Relaxed structures: Ce(001) on ZrC(110) (rock salt structure)

The metal film is strained to fit the substrate, and the learned potential PET-MAD placed it. DFT then relaxed the substrate's upper half and the film's two nearest planes, with the rest of the film rigid.

The interface (35 C, 40 Ce and 35 Zr atoms), relaxed in r2SCAN+rVV10:
110
Lattice="0 4.703 0 -23.2786 0 0 0 0 26.9058" pbc="T T F"
C -21.617 0 5.5
C -18.291 0 5.5
C -14.966 0 5.5
C -11.64 0 5.5
C -8.315 0 5.5
C -4.989 0 5.5
C -1.664 0 5.5
Zr -21.613 2.353 5.546
Zr -18.288 2.353 5.546
Zr -14.962 2.353 5.546
Zr -11.637 2.353 5.546
Zr -8.311 2.353 5.546
Zr -4.986 2.353 5.546
Zr -1.66 2.353 5.546
C -19.952 2.353 7.003
C -16.626 2.353 7.003
C -13.301 2.353 7.003
C -9.975 2.353 7.003
C -6.65 2.353 7.003
C -3.324 2.353 7.003
C 0.001 2.353 7.003
Zr -19.952 0.001 7.051
Zr -16.627 0.001 7.051
Zr -13.301 0.001 7.051
Zr -9.975 0.001 7.051
Zr -6.65 0.001 7.051
Zr -3.324 0.001 7.051
Zr 0.001 0.001 7.051
C -21.616 0 8.739
C -18.29 0 8.739
C -14.965 0 8.739
C -11.639 0 8.739
C -8.314 0 8.739
C -4.988 0 8.739
C -1.663 0 8.739
Zr -21.616 2.352 8.739
Zr -18.29 2.352 8.739
Zr -14.965 2.352 8.739
Zr -11.639 2.352 8.739
Zr -8.314 2.352 8.739
Zr -4.988 2.352 8.739
Zr -1.663 2.352 8.739
Zr -19.954 0 10.361
Zr -16.627 0 10.365
Zr -13.3 0 10.361
Zr -9.968 0.001 10.376
Zr -6.644 0.001 10.373
Zr -3.331 0 10.373
Zr -0.008 0 10.376
C -19.968 2.352 10.416
C -16.627 2.352 10.398
C -13.286 2.352 10.416
C -9.967 2.352 10.445
C -6.663 2.352 10.418
C -3.313 2.352 10.418
C -0.008 2.352 10.445
Zr -21.606 2.353 11.94
Zr -18.288 2.352 11.899
Zr -14.966 2.352 11.898
Zr -11.648 2.353 11.94
Zr -4.988 2.354 11.897
Zr -8.292 2.352 11.967
Zr -1.683 2.352 11.966
C -21.633 0.001 12.123
C -18.292 0 12.1
C -14.96 0.001 12.1
C -11.619 0.002 12.122
C -4.987 0.001 12.066
C -8.307 0.001 12.171
C -1.669 0 12.169
Ce -20.06 0.002 13.905
Ce -16.625 0.003 13.894
Ce -13.186 0.003 13.905
Ce -3.355 0.01 13.948
Ce -9.973 0.002 13.973
Ce -6.618 0.01 13.951
Ce -0.005 0.001 13.971
Ce -4.995 2.339 15.138
Ce -18.651 2.368 15.118
Ce -14.595 2.37 15.108
Ce -7.679 2.349 16.317
Ce -2.279 2.362 16.32
Ce -21.434 2.376 16.501
Ce -11.811 2.365 16.504
Ce -9.72 0.037 16.747
Ce -0.254 0.015 16.736
Ce -16.615 2.367 16.956
Ce -18.867 0.025 17.087
Ce -14.38 0.029 17.086
Ce -4.984 0.034 17.276
Ce -21.279 0.021 19.155
Ce -16.623 0.021 19.155
Ce -11.967 0.021 19.155
Ce -7.311 0.021 19.155
Ce -2.656 0.021 19.155
Ce -18.951 2.373 19.155
Ce -14.295 2.373 19.155
Ce -9.639 2.373 19.155
Ce -4.983 2.373 19.155
Ce -0.328 2.373 19.155
Ce -18.951 0.021 21.465
Ce -14.295 0.021 21.465
Ce -9.639 0.021 21.465
Ce -4.983 0.021 21.465
Ce -0.328 0.021 21.465
Ce -21.279 2.373 21.465
Ce -16.623 2.373 21.465
Ce -11.967 2.373 21.465
Ce -7.311 2.373 21.465
Ce -2.656 2.373 21.465

The substrate's slab alone (35 C and 35 Zr atoms), relaxed in r2SCAN+rVV10:
70
Lattice="0 4.703 0 -23.2786 0 0 0 0 26.9058" pbc="T T F"
C -21.617 0 5.5
C -18.291 0 5.5
C -14.966 0 5.5
C -11.64 0 5.5
C -8.315 0 5.5
C -4.989 0 5.5
C -1.664 0 5.5
Zr -21.613 2.353 5.546
Zr -18.288 2.353 5.546
Zr -14.962 2.353 5.546
Zr -11.637 2.353 5.546
Zr -8.311 2.353 5.546
Zr -4.986 2.353 5.546
Zr -1.66 2.353 5.546
C -19.952 2.353 7.003
C -16.626 2.353 7.003
C -13.301 2.353 7.003
C -9.975 2.353 7.003
C -6.65 2.353 7.003
C -3.324 2.353 7.003
C 0.001 2.353 7.003
Zr -19.952 0.001 7.051
Zr -16.627 0.001 7.051
Zr -13.301 0.001 7.051
Zr -9.975 0.001 7.051
Zr -6.65 0.001 7.051
Zr -3.324 0.001 7.051
Zr 0.001 0.001 7.051
C -21.616 0 8.739
C -18.29 0 8.739
C -14.965 0 8.739
C -11.639 0 8.739
C -8.314 0 8.739
C -4.988 0 8.739
C -1.663 0 8.739
Zr -21.616 2.352 8.739
Zr -18.29 2.352 8.739
Zr -14.965 2.352 8.739
Zr -11.639 2.352 8.739
Zr -8.314 2.352 8.739
Zr -4.988 2.352 8.739
Zr -1.663 2.352 8.739
Zr -16.627 0.006 10.43
Zr -9.974 0.002 10.43
Zr -3.325 0.001 10.433
Zr -0.002 0.001 10.431
Zr -19.953 4.699 10.43
Zr -13.301 4.698 10.431
Zr -6.651 4.702 10.433
C -19.952 2.347 10.47
C -13.303 2.346 10.471
C -16.627 2.359 10.473
C -9.977 2.353 10.469
C -6.65 2.35 10.467
C -3.325 2.352 10.468
C 0.001 2.353 10.469
Zr -18.294 2.345 11.932
Zr -14.962 2.348 11.932
Zr -8.311 2.349 11.93
Zr -1.663 2.345 11.93
Zr -21.617 2.357 11.933
Zr -11.638 2.356 11.932
Zr -4.988 2.355 11.931
C -14.957 0.031 11.975
C -18.302 0.068 11.975
C -8.307 0.113 11.968
C -1.665 0.139 11.966
C -21.614 4.584 11.981
C -11.644 4.61 11.977
C -4.99 4.575 11.973

The strained film alone (40 Ce atoms), relaxed in r2SCAN+rVV10:
40
Lattice="0 4.703 0 -23.2786 0 0 0 0 26.9058" pbc="T T F"
Ce -19.159 2.513 14.548
Ce -4.983 2.741 14.548
Ce -21.278 4.34 14.544
Ce -0.162 2.526 14.565
Ce -14.49 2.566 14.568
Ce -9.796 2.608 14.572
Ce -16.466 4.484 14.57
Ce -11.769 4.529 14.569
Ce -2.818 4.549 14.557
Ce -7.108 4.578 14.555
Ce -18.942 0.05 16.845
Ce -0.341 0.063 16.85
Ce -16.669 2.315 16.85
Ce -7.313 2.327 16.844
Ce -2.643 2.312 16.827
Ce -14.256 0.069 16.854
Ce -9.59 0.072 16.856
Ce -4.979 0.111 16.902
Ce -21.275 2.262 16.904
Ce -12.007 2.327 16.863
Ce -21.279 0.021 19.155
Ce -16.623 0.021 19.155
Ce -11.967 0.021 19.155
Ce -7.311 0.021 19.155
Ce -2.656 0.021 19.155
Ce -18.951 2.373 19.155
Ce -14.295 2.373 19.155
Ce -9.639 2.373 19.155
Ce -4.983 2.373 19.155
Ce -0.328 2.373 19.155
Ce -18.951 0.021 21.465
Ce -14.295 0.021 21.465
Ce -9.639 0.021 21.465
Ce -4.983 0.021 21.465
Ce -0.328 0.021 21.465
Ce -21.279 2.373 21.465
Ce -16.623 2.373 21.465
Ce -11.967 2.373 21.465
Ce -7.311 2.373 21.465
Ce -2.656 2.373 21.465

The substrate's slab alone (35 C and 35 Zr atoms), relaxed in r2SCAN+rVV10:
70
Lattice="0 4.703 0 -23.2786 0 0 0 0 26.9058" pbc="T T F"
C -21.617 0 5.5
C -18.291 0 5.5
C -14.966 0 5.5
C -11.64 0 5.5
C -8.315 0 5.5
C -4.989 0 5.5
C -1.664 0 5.5
Zr -21.613 2.353 5.546
Zr -18.288 2.353 5.546
Zr -14.962 2.353 5.546
Zr -11.637 2.353 5.546
Zr -8.311 2.353 5.546
Zr -4.986 2.353 5.546
Zr -1.66 2.353 5.546
C -19.952 2.353 7.003
C -16.626 2.353 7.003
C -13.301 2.353 7.003
C -9.975 2.353 7.003
C -6.65 2.353 7.003
C -3.324 2.353 7.003
C 0.001 2.353 7.003
Zr -19.952 0.001 7.051
Zr -16.627 0.001 7.051
Zr -13.301 0.001 7.051
Zr -9.975 0.001 7.051
Zr -6.65 0.001 7.051
Zr -3.324 0.001 7.051
Zr 0.001 0.001 7.051
C -21.616 0 8.739
C -18.29 0 8.739
C -14.965 0 8.739
C -11.639 0 8.739
C -8.314 0 8.739
C -4.988 0 8.739
C -1.663 0 8.739
Zr -21.616 2.352 8.739
Zr -18.29 2.352 8.739
Zr -14.965 2.352 8.739
Zr -11.639 2.352 8.739
Zr -8.314 2.352 8.739
Zr -4.988 2.352 8.739
Zr -1.663 2.352 8.739
Zr -19.952 0.001 10.425
Zr -16.627 0.001 10.425
Zr -13.301 0.001 10.425
Zr -9.976 0.001 10.425
Zr -6.65 0.001 10.425
Zr -3.325 0.001 10.425
Zr 0.001 0.001 10.425
C -19.951 2.353 10.473
C -16.626 2.353 10.473
C -13.3 2.353 10.473
C -9.975 2.353 10.473
C -6.649 2.353 10.473
C -3.324 2.353 10.473
C 0.002 2.353 10.473
Zr -21.613 2.352 11.93
Zr -18.288 2.352 11.93
Zr -14.962 2.352 11.93
Zr -11.636 2.352 11.93
Zr -8.311 2.352 11.93
Zr -4.985 2.352 11.93
Zr -1.66 2.352 11.93
C -21.617 0.001 11.975
C -18.291 0.001 11.975
C -14.966 0.001 11.975
C -11.64 0.001 11.975
C -8.315 0.001 11.975
C -4.989 0.001 11.975
C -1.664 0.001 11.975

The strained film alone (40 Ce atoms), relaxed in r2SCAN+rVV10:
40
Lattice="0 4.703 0 -23.2786 0 0 0 0 26.9058" pbc="T T F"
Ce -21.283 0.218 14.277
Ce -16.628 0.218 14.277
Ce -11.972 0.219 14.277
Ce -7.315 0.218 14.277
Ce -2.659 0.218 14.277
Ce -18.961 2.571 14.277
Ce -14.305 2.57 14.277
Ce -9.65 2.571 14.276
Ce -4.995 2.571 14.276
Ce -0.338 2.571 14.277
Ce -18.962 0.216 16.589
Ce -14.307 0.216 16.588
Ce -9.651 0.216 16.587
Ce -4.996 0.216 16.587
Ce -0.339 0.216 16.588
Ce -21.291 2.567 16.588
Ce -16.636 2.567 16.587
Ce -11.979 2.568 16.587
Ce -7.324 2.567 16.587
Ce -2.668 2.567 16.587
Ce -21.335 0.193 18.871
Ce -16.68 0.193 18.871
Ce -12.024 0.193 18.871
Ce -7.368 0.193 18.871
Ce -2.713 0.193 18.871
Ce -19.008 2.544 18.871
Ce -14.352 2.544 18.871
Ce -9.696 2.544 18.871
Ce -5.04 2.544 18.871
Ce -0.385 2.544 18.871
Ce -19.008 0.193 21.181
Ce -14.352 0.193 21.181
Ce -9.696 0.193 21.181
Ce -5.04 0.193 21.181
Ce -0.385 0.193 21.181
Ce -21.335 2.544 21.181
Ce -16.68 2.544 21.181
Ce -12.024 2.544 21.181
Ce -7.368 2.544 21.181
Ce -2.713 2.544 21.181
